Relaxed structures: CsTlI2

Films of CsTlI2 with (10-10) faces were cut to different thicknesses. Each has the bulk's composition, and bare surfaces. Indices refer to the conventional cell of the ordered crystal (P-3m1). The in-plane lattice was held at the bulk's, and all atoms relaxed.

The (10-10) surface of CsTlI2 (P-3m1), 4.5 Å film, relaxed in PBE (Quantum ESPRESSO):
4
Lattice="5.1765 0 0 0 9.0072 0 0 0 15.9934" pbc="T T F"
I 0 6.538 6.949
Cs 2.588 0 7.997
Tl 2.588 4.504 7.997
I 0 2.469 9.045

The (10-10) surface of CsTlI2 (P-3m1), 9.0 Å film, relaxed in PBE (Quantum ESPRESSO):
8
Lattice="5.1765 0 0 0 9.0072 0 0 0 20.4836" pbc="T T F"
I 0 6.435 6.822
Cs 2.588 8.995 7.844
Tl 2.588 4.694 8.26
I 0 2.325 9.479
I 2.588 6.682 11.005
Tl 0 4.313 12.224
Cs 0 0.013 12.64
I 2.588 2.573 13.662

The (10-10) surface of CsTlI2 (P-3m1), 13.5 Å film, relaxed in PBE (Quantum ESPRESSO):
12
Lattice="5.1765 0 0 0 9.0072 0 0 0 24.9737" pbc="T T F"
I 0 6.522 6.858
Cs 2.588 0.057 7.871
Tl 2.588 4.687 8.199
I 0 2.413 9.516
I 2.588 6.553 11.005
Cs 0 0 12.487
Tl 0 4.504 12.487
I 2.588 2.454 13.969
I 0 6.594 15.458
Tl 2.588 4.32 16.775
Cs 2.588 8.951 17.102
I 0 2.486 18.116

The (10-10) surface of CsTlI2 (P-3m1), 18.0 Å film, relaxed in PBE (Quantum ESPRESSO):
16
Lattice="5.1765 0 0 0 9.0072 0 0 0 29.4639" pbc="T T F"
I 0 6.502 6.863
Cs 2.588 0.04 7.863
Tl 2.588 4.685 8.226
I 0 2.393 9.502
I 2.588 6.566 11.028
Cs 0 0.019 12.487
Tl 0 4.48 12.487
I 2.588 2.488 14.01
I 0 6.519 15.454
Tl 2.588 4.527 16.976
Cs 2.588 8.988 16.976
I 0 2.441 18.436
I 2.588 6.614 19.962
Tl 0 4.322 21.238
Cs 0 8.967 21.601
I 2.588 2.505 22.601
